Relaxed surfaces of Zr3AlC2 (P63/mmc)

Miller indices refer to the conventional cell with roughly a = 3.3 Å, c = 19.9 Å. A slab's termination, or an adsorbate's site, needn't be the most stable one. Unless it was free, the lattice is the bulk crystal's, which may come from another functional.

A (0001) slab with H added as an adsorbate (6 Al, 12 C, 1 H and 18 Zr atoms), relaxed in r2SCAN with the first 27 atoms held:
37
Lattice="0 5.777 0 -5.003 2.8885 0 0 0 32.5532" pbc="T T F"
Al 0 0 6.33
Al -1.668 2.889 6.33
Al -3.335 5.777 6.33
Zr -1.668 0.963 8.624
Zr -3.335 3.851 8.624
Zr 0 3.851 8.624
C -3.335 1.926 9.82
C 0 1.926 9.82
C -1.668 4.814 9.82
Zr 0 0 11.235
Zr -1.668 2.889 11.235
Zr -3.335 5.777 11.235
C -1.668 0.963 12.649
C -3.335 3.851 12.649
C 0 3.851 12.649
Zr -3.335 1.926 13.834
Zr 0 1.926 13.834
Zr -1.668 4.814 13.834
Al 0 0 16.219
Al -1.668 2.889 16.219
Al -3.335 5.777 16.219
Zr -3.335 1.926 18.604
Zr 0 1.926 18.604
Zr -1.668 4.814 18.604
C -1.668 0.963 19.789
C -3.335 3.851 19.789
C 0 3.851 19.789
Zr 0 0 21.186
Zr -1.668 2.889 21.201
Zr -3.336 5.777 21.201
C -3.348 1.933 22.631
C -0.001 1.912 22.631
C -1.656 4.822 22.631
Zr -1.637 0.945 23.772
Zr -3.368 3.834 23.772
Zr -0.001 3.888 23.772
H -0.002 0.001 24.818

A (0001) slab with H added as an adsorbate (6 Al, 12 C, 1 H and 18 Zr atoms), relaxed in r2SCAN with the first 27 atoms held:
37
Lattice="0 5.777 0 -5.003 2.8885 0 0 0 32.5532" pbc="T T F"
Al 0 0 6.33
Al -1.668 2.889 6.33
Al -3.335 5.777 6.33
Zr -1.668 0.963 8.624
Zr -3.335 3.851 8.624
Zr 0 3.851 8.624
C -3.335 1.926 9.82
C 0 1.926 9.82
C -1.668 4.814 9.82
Zr 0 0 11.235
Zr -1.668 2.889 11.235
Zr -3.335 5.777 11.235
C -1.668 0.963 12.649
C -3.335 3.851 12.649
C 0 3.851 12.649
Zr -3.335 1.926 13.834
Zr 0 1.926 13.834
Zr -1.668 4.814 13.834
Al 0 0 16.219
Al -1.668 2.889 16.219
Al -3.335 5.777 16.219
Zr -3.335 1.926 18.604
Zr 0 1.926 18.604
Zr -1.668 4.814 18.604
C -1.668 0.963 19.789
C -3.335 3.851 19.789
C 0 3.851 19.789
Zr -0.009 0.005 21.198
Zr -1.659 2.894 21.198
Zr -3.335 5.767 21.198
C -3.335 1.926 22.523
C 0 1.926 22.673
C -1.668 4.814 22.673
Zr -1.731 0.999 23.787
Zr -3.335 3.778 23.787
Zr -4.94 6.776 23.787
H -3.335 1.926 24.993

A (0001) slab with S added as an adsorbate (6 Al, 12 C, 1 S and 18 Zr atoms), relaxed in r2SCAN with the first 27 atoms held:
37
Lattice="0 5.777 0 -5.003 2.8885 0 0 0 32.5532" pbc="T T F"
Al 0 0 6.33
Al -1.668 2.889 6.33
Al -3.335 5.777 6.33
Zr -1.668 0.963 8.624
Zr -3.335 3.851 8.624
Zr 0 3.851 8.624
C -3.335 1.926 9.82
C 0 1.926 9.82
C -1.668 4.814 9.82
Zr 0 0 11.235
Zr -1.668 2.889 11.235
Zr -3.335 5.777 11.235
C -1.668 0.963 12.649
C -3.335 3.851 12.649
C 0 3.851 12.649
Zr -3.335 1.926 13.834
Zr 0 1.926 13.834
Zr -1.668 4.814 13.834
Al 0 0 16.219
Al -1.668 2.889 16.219
Al -3.335 5.777 16.219
Zr -3.335 1.926 18.604
Zr 0 1.926 18.604
Zr -1.668 4.814 18.604
C -1.668 0.963 19.789
C -3.335 3.851 19.789
C 0 3.851 19.789
Zr 0 0 21.199
Zr -1.668 2.888 21.199
Zr -3.335 5.777 21.19
C -4.976 4.83 22.629
C -1.694 4.83 22.629
C -3.335 7.672 22.629
Zr -3.335 3.903 23.785
Zr -4.958 6.714 23.785
Zr -1.713 6.714 23.785
S -3.335 5.777 25.576

A (0001) slab with S added as an adsorbate (6 Al, 12 C, 1 S and 18 Zr atoms), relaxed in r2SCAN with the first 27 atoms held:
37
Lattice="0 5.777 0 -5.003 2.8885 0 0 0 32.5532" pbc="T T F"
Al 0 0 6.33
Al -1.668 2.889 6.33
Al -3.335 5.777 6.33
Zr -1.668 0.963 8.624
Zr -3.335 3.851 8.624
Zr 0 3.851 8.624
C -3.335 1.926 9.82
C 0 1.926 9.82
C -1.668 4.814 9.82
Zr 0 0 11.235
Zr -1.668 2.889 11.235
Zr -3.335 5.777 11.235
C -1.668 0.963 12.649
C -3.335 3.851 12.649
C 0 3.851 12.649
Zr -3.335 1.926 13.834
Zr 0 1.926 13.834
Zr -1.668 4.814 13.834
Al 0 0 16.219
Al -1.668 2.889 16.219
Al -3.335 5.777 16.219
Zr -3.335 1.926 18.604
Zr 0 1.926 18.604
Zr -1.668 4.814 18.604
C -1.668 0.963 19.789
C -3.335 3.851 19.789
C 0 3.851 19.789
Zr -0.009 0.005 21.196
Zr -1.659 2.894 21.196
Zr -3.335 5.767 21.196
C -3.335 1.926 22.518
C 0 1.926 22.687
C -1.668 4.814 22.687
Zr -1.733 1.001 23.765
Zr -3.335 3.776 23.765
Zr -4.938 6.778 23.765
S -3.335 1.926 25.628

A (0001) slab with CO added as an adsorbate (6 Al, 13 C, 1 O and 18 Zr atoms), relaxed in r2SCAN with the first 27 atoms held:
38
Lattice="0 5.777 0 -5.003 2.8885 0 0 0 32.5532" pbc="T T F"
Al 0 0 6.33
Al -1.668 2.889 6.33
Al -3.335 5.777 6.33
Zr -1.668 0.963 8.624
Zr -3.335 3.851 8.624
Zr 0 3.851 8.624
C -3.335 1.926 9.82
C 0 1.926 9.82
C -1.668 4.814 9.82
Zr 0 0 11.235
Zr -1.668 2.889 11.235
Zr -3.335 5.777 11.235
C -1.668 0.963 12.649
C -3.335 3.851 12.649
C 0 3.851 12.649
Zr -3.335 1.926 13.834
Zr 0 1.926 13.834
Zr -1.668 4.814 13.834
Al 0 0 16.219
Al -1.668 2.889 16.219
Al -3.335 5.777 16.219
Zr -3.335 1.926 18.604
Zr 0 1.926 18.604
Zr -1.668 4.814 18.604
C -1.668 0.963 19.789
C -3.335 3.851 19.789
C 0 3.851 19.789
Zr -1.671 2.886 21.227
Zr -3.339 5.775 21.227
Zr -0.002 5.776 21.17
C -0.009 1.91 22.609
C -1.633 4.834 22.586
C -3.353 7.703 22.609
Zr -3.437 3.793 23.842
Zr -0.012 3.93 23.817
Zr -1.605 6.69 23.817
C -4.935 2.928 25.11
O -1.04 5.176 25.466

A (0001) slab with CO added as an adsorbate (6 Al, 13 C, 1 O and 18 Zr atoms), relaxed in r2SCAN with the first 27 atoms held:
38
Lattice="0 5.777 0 -5.003 2.8885 0 0 0 32.5532" pbc="T T F"
Al 0 0 6.33
Al -1.668 2.889 6.33
Al -3.335 5.777 6.33
Zr -1.668 0.963 8.624
Zr -3.335 3.851 8.624
Zr 0 3.851 8.624
C -3.335 1.926 9.82
C 0 1.926 9.82
C -1.668 4.814 9.82
Zr 0 0 11.235
Zr -1.668 2.889 11.235
Zr -3.335 5.777 11.235
C -1.668 0.963 12.649
C -3.335 3.851 12.649
C 0 3.851 12.649
Zr -3.335 1.926 13.834
Zr 0 1.926 13.834
Zr -1.668 4.814 13.834
Al 0 0 16.219
Al -1.668 2.889 16.219
Al -3.335 5.777 16.219
Zr -3.335 1.926 18.604
Zr 0 1.926 18.604
Zr -1.668 4.814 18.604
C -1.668 0.963 19.789
C -3.335 3.851 19.789
C 0 3.851 19.789
Zr 0 0 21.2
Zr -1.663 2.889 21.199
Zr -3.334 5.773 21.199
C -3.36 1.94 22.502
C -4.98 4.82 22.675
C -1.661 4.791 22.675
Zr -1.727 0.997 23.793
Zr -3.349 3.783 23.792
Zr -4.951 6.786 23.792
C -3.132 1.808 25.194
O -4.264 2.462 25.402

A (0001) slab (2 Al, 4 C and 6 Zr atoms), relaxed in RPBE with the first 6 atoms held:
12
Lattice="3.3539 0 0 -1.6769 2.9045 0 0 0 32.6565" pbc="T T F"
Zr 0 1.936 6.29
C 1.677 0.968 7.418
Zr 0 0 8.871
C 0 1.936 10.279
Zr 1.677 0.968 11.465
Al 0 0 13.874
Zr 1.677 0.968 16.287
C 0 1.936 17.467
Zr 0 0 18.897
C 1.677 0.968 20.301
Zr 0 1.936 21.506
Al 0 0 23.826

A (0001) slab with H added as an adsorbate (8 Al, 16 C, 1 H and 24 Zr atoms), relaxed in RPBE with the first 24 atoms held:
49
Lattice="6.7077 0 0 -3.3539 5.8091 0 0 0 32.6565" pbc="T T F"
Al 0 0 6.32
Al 3.354 0 6.32
Al -1.677 2.905 6.32
Al 1.677 2.905 6.32
Zr 0 1.936 8.648
Zr 3.354 1.936 8.648
Zr -1.677 4.841 8.648
Zr 1.677 4.841 8.648
C 1.677 0.968 9.845
C 5.031 0.968 9.845
C 0 3.873 9.845
C 3.354 3.873 9.845
Zr 0 0 11.266
Zr 3.354 0 11.266
Zr -1.677 2.905 11.266
Zr 1.677 2.905 11.266
C 0 1.936 12.688
C 3.354 1.936 12.688
C -1.677 4.841 12.688
C 1.677 4.841 12.688
Zr 1.677 0.968 13.874
Zr 5.031 0.968 13.874
Zr 0 3.873 13.874
Zr 3.354 3.873 13.874
Al -1.677 2.905 16.276
Al 1.677 2.926 16.275
Al 0.019 5.798 16.275
Al 3.335 5.798 16.275
Zr 1.677 0.968 18.678
Zr 5.031 0.967 18.684
Zr 0.001 3.873 18.684
Zr 3.353 3.873 18.684
C 0 1.936 19.863
C 3.354 1.936 19.863
C -1.677 4.841 19.863
C 1.677 4.841 19.872
Zr 0.009 0.005 21.283
Zr 3.345 0.005 21.283
Zr -1.677 2.905 21.278
Zr 1.677 2.895 21.283
C 1.677 0.968 22.714
C 5.031 0.965 22.725
C 0.003 3.874 22.725
C 3.351 3.874 22.725
Zr -0.011 1.943 23.869
Zr 3.365 1.943 23.869
Zr -1.677 4.829 23.869
Zr 1.677 4.841 23.853
H -1.677 2.905 24.904

A (0001) slab with H added as an adsorbate (8 Al, 16 C, 1 H and 24 Zr atoms), relaxed in RPBE with the first 24 atoms held:
49
Lattice="6.7077 0 0 -3.3539 5.8091 0 0 0 32.6565" pbc="T T F"
Al 0 0 6.32
Al 3.354 0 6.32
Al -1.677 2.905 6.32
Al 1.677 2.905 6.32
Zr 0 1.936 8.648
Zr 3.354 1.936 8.648
Zr -1.677 4.841 8.648
Zr 1.677 4.841 8.648
C 1.677 0.968 9.845
C 5.031 0.968 9.845
C 0 3.873 9.845
C 3.354 3.873 9.845
Zr 0 0 11.266
Zr 3.354 0 11.266
Zr -1.677 2.905 11.266
Zr 1.677 2.905 11.266
C 0 1.936 12.688
C 3.354 1.936 12.688
C -1.677 4.841 12.688
C 1.677 4.841 12.688
Zr 1.677 0.968 13.874
Zr 5.031 0.968 13.874
Zr 0 3.873 13.874
Zr 3.354 3.873 13.874
Al 0.002 0.001 16.274
Al 3.352 0.001 16.274
Al -1.677 2.905 16.277
Al 1.677 2.902 16.274
Zr 1.677 0.968 18.678
Zr 5.031 0.97 18.681
Zr -0.002 3.872 18.681
Zr 3.356 3.872 18.681
C -0.002 1.938 19.868
C 3.356 1.938 19.868
C -1.677 4.839 19.868
C 1.677 4.841 19.853
Zr 0.001 0.001 21.273
Zr 3.353 0.001 21.273
Zr -1.677 2.905 21.293
Zr 1.677 2.903 21.273
C 1.677 0.968 22.615
C 5.031 0.974 22.754
C -0.005 3.87 22.754
C 3.358 3.87 22.754
Zr 0.059 1.902 23.875
Zr 3.295 1.902 23.875
Zr 1.677 4.841 23.853
Zr -1.677 4.909 23.875
H 1.677 0.968 25.11

A (0001) slab with S added as an adsorbate (8 Al, 16 C, 1 S and 24 Zr atoms), relaxed in RPBE with the first 24 atoms held:
49
Lattice="6.7077 0 0 -3.3539 5.8091 0 0 0 32.6565" pbc="T T F"
Al 0 0 6.32
Al 3.354 0 6.32
Al -1.677 2.905 6.32
Al 1.677 2.905 6.32
Zr 0 1.936 8.648
Zr 3.354 1.936 8.648
Zr -1.677 4.841 8.648
Zr 1.677 4.841 8.648
C 1.677 0.968 9.845
C 5.031 0.968 9.845
C 0 3.873 9.845
C 3.354 3.873 9.845
Zr 0 0 11.266
Zr 3.354 0 11.266
Zr -1.677 2.905 11.266
Zr 1.677 2.905 11.266
C 0 1.936 12.688
C 3.354 1.936 12.688
C -1.677 4.841 12.688
C 1.677 4.841 12.688
Zr 1.677 0.968 13.874
Zr 5.031 0.968 13.874
Zr 0 3.873 13.874
Zr 3.354 3.873 13.874
Al 0 0 16.276
Al 3.354 0.024 16.272
Al 1.698 2.893 16.272
Al 5.01 2.893 16.272
Zr 1.676 0.967 18.677
Zr 5.032 0.967 18.677
Zr 0 3.873 18.663
Zr 3.354 3.874 18.677
C 0 1.94 19.858
C 3.354 1.936 19.865
C -1.674 4.839 19.858
C 1.674 4.839 19.858
Zr 0 0 21.286
Zr -1.663 2.913 21.273
Zr 1.663 2.913 21.273
Zr 0 5.793 21.273
C 1.678 0.969 22.711
C 5.03 0.969 22.711
C 0 3.873 22.714
C 3.354 3.872 22.711
Zr 3.354 1.936 23.816
Zr 0 1.919 23.894
Zr -1.692 4.849 23.894
Zr 1.692 4.849 23.894
S 0 0 25.676

A (0001) slab with S added as an adsorbate (8 Al, 16 C, 1 S and 24 Zr atoms), relaxed in RPBE with the first 24 atoms held:
49
Lattice="6.7077 0 0 -3.3539 5.8091 0 0 0 32.6565" pbc="T T F"
Al 0 0 6.32
Al 3.354 0 6.32
Al -1.677 2.905 6.32
Al 1.677 2.905 6.32
Zr 0 1.936 8.648
Zr 3.354 1.936 8.648
Zr -1.677 4.841 8.648
Zr 1.677 4.841 8.648
C 1.677 0.968 9.845
C 5.031 0.968 9.845
C 0 3.873 9.845
C 3.354 3.873 9.845
Zr 0 0 11.266
Zr 3.354 0 11.266
Zr -1.677 2.905 11.266
Zr 1.677 2.905 11.266
C 0 1.936 12.688
C 3.354 1.936 12.688
C -1.677 4.841 12.688
C 1.677 4.841 12.688
Zr 1.677 0.968 13.874
Zr 5.031 0.968 13.874
Zr 0 3.873 13.874
Zr 3.354 3.873 13.874
Al -1.677 2.905 16.278
Al 1.677 2.912 16.274
Al 0.007 5.805 16.274
Al 3.347 5.805 16.274
Zr 1.677 0.968 18.672
Zr 5.031 0.973 18.686
Zr -0.004 3.87 18.686
Zr 3.358 3.87 18.686
C 0.001 1.936 19.868
C 3.353 1.936 19.868
C -1.677 4.842 19.868
C 1.677 4.841 19.852
Zr 0.008 0.004 21.275
Zr 3.346 0.004 21.275
Zr -1.677 2.905 21.311
Zr 1.677 2.896 21.275
C 1.677 0.968 22.631
C 5.031 0.954 22.746
C 0.012 3.88 22.746
C 3.342 3.88 22.746
Zr 1.677 4.841 23.807
Zr 0.042 1.912 23.893
Zr 3.312 1.912 23.893
Zr -1.677 4.89 23.893
S 1.677 0.968 25.735

A (0001) slab with CO added as an adsorbate (8 Al, 17 C, 1 O and 24 Zr atoms), relaxed in RPBE with the first 24 atoms held:
50
Lattice="6.7077 0 0 -3.3539 5.8091 0 0 0 32.6565" pbc="T T F"
Al 0 0 6.32
Al 3.354 0 6.32
Al -1.677 2.905 6.32
Al 1.677 2.905 6.32
Zr 0 1.936 8.648
Zr 3.354 1.936 8.648
Zr -1.677 4.841 8.648
Zr 1.677 4.841 8.648
C 1.677 0.968 9.845
C 5.031 0.968 9.845
C 0 3.873 9.845
C 3.354 3.873 9.845
Zr 0 0 11.266
Zr 3.354 0 11.266
Zr -1.677 2.905 11.266
Zr 1.677 2.905 11.266
C 0 1.936 12.688
C 3.354 1.936 12.688
C -1.677 4.841 12.688
C 1.677 4.841 12.688
Zr 1.677 0.968 13.874
Zr 5.031 0.968 13.874
Zr 0 3.873 13.874
Zr 3.354 3.873 13.874
Al 0 0.004 16.276
Al 3.354 0.008 16.275
Al 1.679 2.893 16.275
Al 5.028 2.893 16.275
Zr 1.679 0.965 18.675
Zr 5.029 0.965 18.675
Zr 0 3.87 18.67
Zr 3.354 3.865 18.671
C 0 1.931 19.863
C 3.354 1.934 19.867
C -1.678 4.833 19.86
C 1.678 4.833 19.86
Zr 3.354 5.797 21.249
Zr -1.662 2.902 21.283
Zr 1.662 2.902 21.283
Zr 0 5.802 21.283
C 1.699 0.974 22.69
C 5.009 0.974 22.69
C 3.354 3.854 22.674
C 0 3.877 22.755
Zr 0 1.806 23.908
Zr 3.354 1.968 23.853
Zr -1.713 4.869 23.889
Zr 1.713 4.869 23.889
C 0 0.038 25.199
O 3.354 4.579 25.597

A (0001) slab with CO added as an adsorbate (8 Al, 17 C, 1 O and 24 Zr atoms), relaxed in RPBE with the first 24 atoms held:
50
Lattice="6.7077 0 0 -3.3539 5.8091 0 0 0 32.6565" pbc="T T F"
Al 0 0 6.32
Al 3.354 0 6.32
Al -1.677 2.905 6.32
Al 1.677 2.905 6.32
Zr 0 1.936 8.648
Zr 3.354 1.936 8.648
Zr -1.677 4.841 8.648
Zr 1.677 4.841 8.648
C 1.677 0.968 9.845
C 5.031 0.968 9.845
C 0 3.873 9.845
C 3.354 3.873 9.845
Zr 0 0 11.266
Zr 3.354 0 11.266
Zr -1.677 2.905 11.266
Zr 1.677 2.905 11.266
C 0 1.936 12.688
C 3.354 1.936 12.688
C -1.677 4.841 12.688
C 1.677 4.841 12.688
Zr 1.677 0.968 13.874
Zr 5.031 0.968 13.874
Zr 0 3.873 13.874
Zr 3.354 3.873 13.874
Al -1.677 2.92 16.274
Al 1.677 2.899 16.274
Al -3.341 5.804 16.273
Al -0.013 5.804 16.273
Zr 1.677 0.966 18.665
Zr 5.031 0.973 18.669
Zr -0.003 3.871 18.675
Zr 3.357 3.871 18.675
C 1.677 4.842 19.844
C -0.005 1.937 19.861
C 3.359 1.937 19.861
C -1.677 4.838 19.869
Zr 3.355 0.001 21.264
Zr 6.707 0.001 21.264
Zr -1.677 2.908 21.293
Zr 1.677 2.897 21.263
C 1.677 0.99 22.596
C 5.031 0.934 22.733
C 0.025 3.884 22.736
C 3.329 3.884 22.736
Zr 1.677 4.818 23.837
Zr 0.033 1.922 23.878
Zr 3.321 1.922 23.878
Zr -1.677 4.948 23.894
C 1.677 0.832 25.266
O 1.677 2.142 25.504

A (0001) slab with Zr beyond the crystal's formula (2 Al, 4 C and 7 Zr atoms), relaxed in r2SCAN:
13
Lattice="3.3354 0 0 -1.6677 2.8885 0 0 0 34.9385" pbc="T T F"
Zr 0 0 7.602
C 0 1.926 8.837
Zr 1.668 0.963 10.115
Al 0 0 12.482
Zr 1.668 0.963 14.873
C 0 1.926 16.055
Zr 0 0 17.469
C 1.668 0.963 18.884
Zr 0 1.926 20.065
Al 0 0 22.457
Zr 0 1.926 24.824
C 1.668 0.963 26.102
Zr 0 0 27.336

A (0001) slab with C2Zr3 beyond the crystal's formula (2 Al, 6 C and 9 Zr atoms), relaxed in r2SCAN:
17
Lattice="3.3354 0 0 -1.6677 2.8885 0 0 0 40.1372" pbc="T T F"
Zr 1.668 0.963 7.538
C 0 1.926 8.666
Zr 0 0 10.11
C 1.668 0.963 11.516
Zr 0 1.926 12.694
Al 0 0 15.087
Zr 0 1.926 17.471
C 1.668 0.963 18.655
Zr 0 0 20.069
C 0 1.926 21.482
Zr 1.668 0.963 22.666
Al 0 0 25.05
Zr 1.668 0.963 27.443
C 0 1.926 28.621
Zr 0 0 30.027
C 1.668 0.963 31.471
Zr 0 1.926 32.6
